Relaxed surfaces of Ca4Ni5Fe6 (P-62m)

Miller indices refer to the conventional cell with roughly a = 8.7 Å, c = 3.9 Å. A slab's termination, or an adsorbate's site, needn't be the most stable one. Unless it was free, the lattice is the bulk crystal's, which may come from another functional.

A (10-10) slab (16 Ca, 24 Fe and 20 Ni atoms, net moment 77.9 μB), relaxed in r2SCAN with the first 26 atoms held:
60
Lattice="3.9754 0 0 0 17.222 0 0 0 29.9347" pbc="T T F"
Ca 0 5.763 12.443
Ca 0 14.374 12.443
Ni 0 0 12.482
Fe 1.988 1.475 12.537
Ni 0 2.854 12.453
Ni 0 8.611 12.482
Fe 1.988 10.086 12.537
Ni 0 11.465 12.453
Fe 1.988 7.826 13.732
Fe 1.988 16.437 13.732
Ca 0 1.391 14.967
Ca 1.988 4.305 14.967
Ni 0 7.209 14.967
Ca 0 10.002 14.967
Ca 1.988 12.916 14.967
Ni 0 15.82 14.967
Fe 1.988 7.826 16.203
Fe 1.988 16.437 16.203
Fe 1.988 1.475 17.398
Fe 1.988 10.086 17.398
Ni 0 0 17.453
Ni 0 2.854 17.482
Ca 0 5.763 17.491
Ni 0 8.611 17.453
Ni 0 11.465 17.482
Ca 0 14.374 17.491
Ca 0 14.286 7.547
Ni 0 11.39 7.766
Ca 1.988 8.356 7.937
Fe 1.988 12.123 8.744
Fe 1.988 3.728 8.84
Ca 0 1.394 9.854
Fe 1.988 5.847 9.928
Fe 1.988 14.366 9.903
Ni 0 4.413 9.955
Ni 0 7.154 10.004
Ni 0 12.944 9.999
Ca 0 10.105 10.102
Ni 0 15.686 10.148
Fe 1.988 3.585 11.219
Fe 1.988 7.938 11.186
Fe 1.988 16.523 11.221
Fe 1.988 12.239 11.314
Fe 1.988 12.239 18.621
Fe 1.988 3.585 18.716
Fe 1.988 7.938 18.748
Fe 1.988 16.523 18.714
Ca 0 10.105 19.832
Ni 0 15.686 19.786
Ni 0 7.154 19.93
Ni 0 12.944 19.936
Ni 0 4.413 19.98
Fe 1.988 5.847 20.007
Fe 1.988 14.366 20.031
Ca 0 1.394 20.08
Fe 1.988 3.728 21.095
Fe 1.988 12.123 21.19
Ca 1.988 8.356 21.998
Ni 0 11.39 22.168
Ca 0 14.286 22.388

A (11-21) slab (16 Ca, 24 Fe and 20 Ni atoms, net moment 78.9 μB), relaxed in r2SCAN with the first 21 atoms held:
60
Lattice="9.4843 0 0 -2.2427 9.2154 0 0 0 25.7754" pbc="T T F"
Fe 7.121 0.927 10.89
Fe -0.783 7.139 10.89
Ni 8.515 2.835 11.415
Ni 4.651 5.918 11.382
Ni 0.741 8.944 11.415
Ca 2.499 3.181 11.891
Ca 0.343 0.437 12.408
Fe 5.069 0.517 12.359
Ca 5.979 3.523 12.363
Fe -0.697 5.048 12.359
Ca 2.01 6.642 12.363
Fe 6.735 6.571 12.424
Fe 4.792 8.098 12.424
Ni 7.242 1.169 13.352
Ni -0.576 7.313 13.352
Fe 3.126 0.044 13.811
Fe -0.697 3.048 13.811
Ni 4.651 1.849 14.336
Ni 0.697 4.956 14.336
Ni 6.317 8.038 14.303
Ca 4.166 5.301 14.812
Ni 5.664 3.055 7.702
Ni 1.629 6.226 7.702
Ni 3.407 4.336 8.023
Fe 7.098 4.912 8.071
Fe 3.094 8.058 8.071
Ni 6.689 0.749 8.593
Ni -0.854 6.677 8.593
Ca 0.552 0.702 8.958
Ca 4.138 1.488 9.326
Ca 0.467 4.373 9.326
Ca 5.794 7.374 9.29
Fe 7.19 2.912 9.446
Fe 1.129 7.674 9.446
Fe 5.126 4.43 9.544
Fe 3.092 6.028 9.544
Ni 7.342 5.188 10.433
Ni 3.305 8.36 10.433
Ca 7.669 5.625 15.228
Ca 3.652 8.782 15.228
Ca 2.009 2.557 15.318
Fe 6.739 2.606 15.284
Fe 0.938 7.164 15.284
Fe 8.678 0.975 15.374
Fe -1.105 8.663 15.374
Ni 3.273 0.181 16.258
Ni -0.598 3.223 16.258
Fe 4.785 2.223 16.758
Fe 1.028 5.175 16.758
Ni 6.313 4.063 17.084
Ni 2.454 7.095 17.084
Ni 0.723 0.92 17.233
Ca 5.947 7.568 17.46
Fe 4.862 0.12 17.99
Fe -1.033 4.753 17.99
Fe 2.864 1.614 18.138
Fe 0.891 3.164 18.138
Ca 7.471 1.876 18.415
Ca 3.661 4.658 18.441
Ca 0.056 7.703 18.415

A (30-31) slab (20 Ca, 30 Fe and 25 Ni atoms, net moment 99.6 μB), relaxed in r2SCAN with the first 18 atoms held:
75
Lattice="8.611 0 0 4.3055 14.0658 0 0 0 25.6516" pbc="T T F"
Fe 2.83 7.138 11.725
Fe 7.136 2.391 11.819
Ca 8.611 11.797 11.772
Fe 0.785 1.758 12.832
Ca 2.848 4.126 12.793
Ni 5.757 4.121 12.802
Ni 8.611 4.106 12.826
Fe 9.301 6.483 12.773
Ni 4.305 8.794 12.826
Ni 10.063 8.779 12.85
Fe 5.091 11.142 12.82
Ni 5.708 13.483 12.826
Ca 11.525 13.483 12.826
Fe 4.995 6.417 12.879
Ca 7.154 8.774 12.858
Fe 11.441 10.509 13.833
Ca 4.305 1.102 13.88
Fe 7.136 5.762 13.926
Fe 2.905 0.485 7.628
Ca 8.877 4.693 7.951
Ca 7.216 11.491 8.213
Ca 7.027 1.669 8.324
Ca 3.146 6.919 8.457
Fe 5.1 4.359 8.65
Ni 10.372 11.604 8.575
Fe 5.095 13.699 8.647
Ni 1.481 1.971 8.75
Fe 5.357 9.091 8.675
Ni 4.203 2.009 8.806
Ni 5.846 6.694 8.845
Ni 4.356 11.386 8.79
Fe 9.171 13.598 8.908
Fe 2.826 3.834 9.556
Ca 8.372 8.298 9.667
Fe 11.507 13.097 9.83
Ni 5.786 0.783 10.689
Ni 8.61 0.798 10.671
Fe 5.026 3.083 10.747
Fe 9.285 3.142 10.653
Ni 4.258 5.467 10.673
Ni 10.092 5.468 10.667
Fe 5.095 7.779 10.747
Ni 5.764 10.117 10.7
Ca 11.513 10.076 10.684
Fe 5.22 12.446 10.719
Ca 2.852 0.75 10.782
Ca 7.134 5.341 10.798
Fe 0.878 0.443 14.939
Fe 9.387 5.116 14.906
Ni 5.809 7.473 14.884
Fe 5.021 9.797 14.93
Fe 9.342 9.809 14.905
Ca 7.199 12.192 14.87
Ni 1.418 2.774 14.975
Ca 7.173 2.852 14.975
Ni 8.572 7.437 14.961
Ca 2.898 7.619 15.043
Ni 4.313 12.116 14.985
Ni 10.121 12.095 15.022
Fe 11.499 13.833 15.873
Ca 3.886 4.497 15.989
Fe 7.129 9.134 16.012
Ni 9.891 6.197 16.83
Ni 5.856 11.007 16.815
Ni 8.618 1.498 16.863
Ni 8.568 10.914 16.859
Fe 9.267 13.308 16.874
Ni 6.018 1.337 17.029
Fe 9.499 3.791 17
Fe 9.232 8.527 17.016
Fe 5.087 13.266 17.027
Ca 7.169 6.146 17.149
Ca 11.505 10.881 17.241
Ca 2.883 1.383 17.452
Fe 7.241 12.419 18.018

A (11-20) slab (12 Ca, 18 Fe and 15 Ni atoms, net moment 59.5 μB), relaxed in r2SCAN with the first 20 atoms held:
45
Lattice="3.9754 0 0 0 14.9147 0 0 0 27.9544" pbc="T T F"
Ca 0 2.524 11.833
Fe 1.988 5.027 11.815
Fe 1.988 9.888 11.815
Ca 0 12.391 11.833
Ca 0 7.457 11.9
Ca 1.988 0 13.291
Ni 0 4.972 13.291
Ni 0 9.943 13.291
Fe 1.988 3.667 13.981
Fe 1.988 11.248 13.981
Fe 1.988 6.222 14.076
Fe 1.988 8.693 14.076
Ni 0 2.514 14.742
Ni 0 7.457 14.693
Ni 0 12.4 14.742
Fe 1.988 2.431 16.121
Ca 0 4.933 16.139
Ca 0 9.981 16.139
Fe 1.988 12.484 16.121
Ca 0 0 16.205
Ca 0 0 7.468
Fe 1.988 2.535 7.671
Fe 1.988 12.379 7.671
Ni 0 2.608 8.985
Ni 0 12.306 8.985
Ca 1.988 7.457 9.171
Fe 1.988 3.925 9.644
Fe 1.988 10.99 9.644
Fe 1.988 1.27 9.674
Fe 1.988 13.644 9.674
Ni 0 0 10.265
Ni 0 5.003 10.389
Ni 0 9.912 10.389
Ni 0 2.456 17.6
Ni 0 12.458 17.6
Fe 1.988 3.782 18.333
Fe 1.988 11.133 18.333
Fe 1.988 1.269 18.388
Fe 1.988 13.646 18.388
Ca 1.988 7.457 18.466
Ni 0 0 18.874
Ni 0 4.864 18.883
Ni 0 10.051 18.883
Ca 0 2.474 20.441
Ca 0 12.44 20.441

A (10-10) slab (8 Ca, 12 Fe and 10 Ni atoms, net moment 39.5 μB), relaxed in r2SCAN with the first 9 atoms held:
30
Lattice="3.9754 0 0 0 8.611 0 0 0 28.6989" pbc="T T F"
Fe 1.988 7.826 12.496
Ca 0 1.391 13.732
Ca 1.988 4.305 13.732
Ni 0 7.209 13.732
Fe 1.988 7.826 14.967
Ni 0 0 16.217
Fe 1.988 1.475 16.162
Ni 0 2.854 16.246
Ca 0 5.763 16.256
Fe 1.988 3.72 7.534
Ca 0 1.357 8.521
Ni 0 4.4 8.69
Fe 1.988 5.842 8.684
Ni 0 7.086 8.989
Fe 1.988 3.561 9.884
Fe 1.988 7.907 10.013
Ni 0 2.787 11.03
Ni 0 0.022 11.196
Ca 0 5.7 11.235
Fe 1.988 1.481 11.261
Fe 1.988 3.672 17.391
Fe 1.988 7.869 17.535
Ca 0 1.451 18.553
Ni 0 4.342 18.716
Ni 0 7.109 18.756
Fe 1.988 5.781 18.963
Fe 1.988 3.428 19.918
Ni 0 2.655 20.887
Ca 1.988 0.127 20.983
Ca 0 5.39 21.39

A (21-30) slab (16 Ca, 24 Fe and 20 Ni atoms, net moment 79.2 μB), relaxed in r2SCAN with the first 25 atoms held:
60
Lattice="3.9754 0 0 0 22.7825 0 0 0 27.7037" pbc="T T F"
Ca 0 18.476 11.738
Ni 0 3.255 11.767
Ni 0 10.88 11.778
Fe 1.988 4.667 12.198
Ni 0 5.942 12.728
Ca 0 13.519 12.692
Ni 0 21.155 12.706
Fe 1.988 2.176 12.774
Fe 1.988 11.058 13.147
Fe 1.988 22.531 13.241
Ni 0 1.079 13.614
Ca 1.988 16.273 13.646
Fe 1.988 20.004 13.63
Ca 0 8.687 13.689
Fe 1.988 6.285 14.066
Ca 0 3.83 14.557
Ni 0 11.391 14.585
Ni 0 19.016 14.596
Fe 1.988 12.803 15.016
Ni 0 6.509 15.525
Ni 0 14.079 15.546
Ca 0 21.656 15.51
Fe 1.988 10.312 15.593
Fe 1.988 19.195 15.966
Fe 1.988 7.885 16.06
Fe 1.988 17.706 7.638
Ca 0 15.177 7.919
Ca 1.988 22.493 8.342
Fe 1.988 12.711 8.617
Ni 0 18.027 8.919
Ni 0 2.471 9.17
Fe 1.988 19.399 9.364
Ca 0 5.287 9.777
Fe 1.988 16.845 9.842
Ni 0 12.928 9.907
Ni 0 20.59 9.895
Fe 1.988 2.887 10.337
Fe 1.988 14.377 10.326
Ni 0 15.716 10.669
Ca 1.988 8.738 10.764
Fe 1.988 11.854 10.847
Ca 0 0.545 10.972
Fe 1.988 20.928 11.26
Ni 0 9.187 16.305
Ca 0 16.827 16.446
Fe 1.988 5.395 16.489
Fe 1.988 14.392 16.932
Ni 0 4.434 17.235
Ca 1.988 1.813 17.338
Ni 0 19.519 17.399
Ca 0 11.876 17.526
Fe 1.988 20.997 17.849
Ni 0 22.167 18.193
Ca 0 7.066 18.302
Ni 0 14.779 18.382
Fe 1.988 18.556 18.383
Fe 1.988 16.132 18.825
Ni 0 17.417 19.06
Fe 1.988 13.77 19.221
Ca 0 20.164 20.153

A (21-31) slab (20 Ca, 30 Fe and 25 Ni atoms, net moment 98.9 μB), relaxed in r2SCAN with the first 29 atoms held:
75
Lattice="9.4843 0 0 -0.5764 11.7061 0 0 0 26.5571" pbc="T T F"
Fe 1.16 1.448 11.436
Ca 5.919 1.501 11.359
Ni 8.908 5.372 11.383
Fe 0.97 7.305 11.359
Ni 2.363 9.284 11.391
Ca 5.832 9.738 11.766
Fe 2.636 11.662 11.753
Ni 3.333 2.397 12.149
Fe 4.792 4.397 12.109
Ca -0.173 10.187 12.137
Ni 6.317 6.276 12.167
Ni 0.741 3.337 12.889
Fe 8.402 7.275 12.884
Ca 3.676 7.209 12.951
Fe 0.883 5.709 13.354
Ni 4.606 0.361 13.691
Fe 2.826 4.23 13.735
Ca 7.585 4.283 13.658
Ni 1.09 8.154 13.682
Fe 2.636 10.088 13.658
Ca 8.075 0.814 14.065
Fe 4.879 2.738 14.053
Ca 2.07 1.263 14.437
Ni 4.999 5.179 14.448
Fe 6.458 7.179 14.408
Ni 7.983 9.058 14.466
Ni 2.408 6.12 15.189
Fe 0.584 10.057 15.183
Ca 5.342 9.992 15.25
Fe 0.798 10.479 7.648
Ni 2.79 0.672 7.834
Ca 0.23 1.727 8.152
Fe 5.065 1.765 8.273
Ca 3.681 10.412 8.82
Fe 6.995 0.222 8.907
Ni 6.249 9.578 9.023
Fe 8.436 10.42 9.147
Ni 7.119 2.623 9.184
Fe 8.685 4.548 9.153
Ni 0.801 6.455 9.26
Fe 1.008 8.893 9.441
Ca 4.144 6.759 9.526
Ca 7.76 7.4 9.558
Fe 3.214 1.556 9.872
Ni 4.72 3.465 9.92
Ni 1.073 11.361 9.851
Ca 1.991 4.301 10.529
Fe 6.707 4.604 10.545
Ni 8.605 0.585 10.569
Fe 8.722 2.952 10.988
Fe 2.497 8.496 15.695
Ca -0.29 7.051 15.824
Fe 4.992 1.069 15.89
Ni 6.378 3.015 15.951
Ni 2.731 10.901 16.024
Fe 4.445 6.962 16.112
Ca 0.115 3.609 16.413
Fe 6.484 5.465 16.355
Ni 0.834 0.114 16.709
Ca 3.778 3.976 16.749
Ni 6.61 7.902 16.742
Fe 8.174 9.958 16.777
Fe 2.92 1.091 17.435
Ni 4.031 8.873 17.499
Fe 4.295 11.289 17.87
Ca 7.748 0.944 17.973
Ni 5.155 1.984 17.982
Ni 8.086 5.852 18
Fe 6.718 3.892 18.076
Fe 6.136 9.688 18.243
Ca 1.835 6.642 18.285
Fe 8.326 8.129 18.469
Ca 1.488 10.125 18.562
Ca 5.621 6.726 19.141
Ni 8.169 10.269 19.141

A (0001) slab (12 Ca, 18 Fe and 15 Ni atoms, net moment 59.7 μB), relaxed in r2SCAN with the first 15 atoms held:
45
Lattice="8.611 0 0 -4.3055 7.4573 0 0 0 24.9585" pbc="T T F"
Ca 0 0 11.485
Fe 5.091 1.236 11.485
Fe 2.83 2.431 11.485
Fe 0.69 3.667 11.485
Fe 4.995 3.791 11.485
Fe -1.475 5.027 11.485
Fe 0.785 6.222 11.485
Ca 2.914 0 13.473
Ni 5.708 0 13.473
Ca -1.457 2.524 13.473
Ni 1.452 2.514 13.473
Ni 4.305 2.486 13.473
Ni -2.854 4.943 13.473
Ca 2.848 4.933 13.473
Ni 0 4.972 13.473
Ca 0 0 7.47
Fe 5.095 1.281 7.588
Fe 2.867 2.405 7.588
Fe 0.649 3.686 7.588
Fe 4.955 3.772 7.588
Fe -1.438 5.052 7.588
Fe 0.789 6.177 7.588
Ca 2.916 0 9.498
Ni 5.756 0 9.482
Ca -1.458 2.526 9.498
Ni 1.427 2.472 9.482
Ni 4.305 2.486 9.513
Ca 2.847 4.932 9.498
Ni -2.878 4.985 9.482
Ni 0 4.972 9.513
Fe 5.127 1.255 15.45
Fe 2.829 2.39 15.45
Fe 0.655 3.645 15.45
Fe 4.96 3.812 15.45
Fe -1.476 5.068 15.45
Fe 0.822 6.202 15.45
Ca 0 0 15.646
Ni 5.674 0 17.278
Ni 1.469 2.544 17.278
Ni 4.305 2.486 17.281
Ni -2.837 4.914 17.278
Ni 0 4.972 17.281
Ca 2.938 0 17.795
Ca -1.469 2.545 17.795
Ca 2.836 4.913 17.795
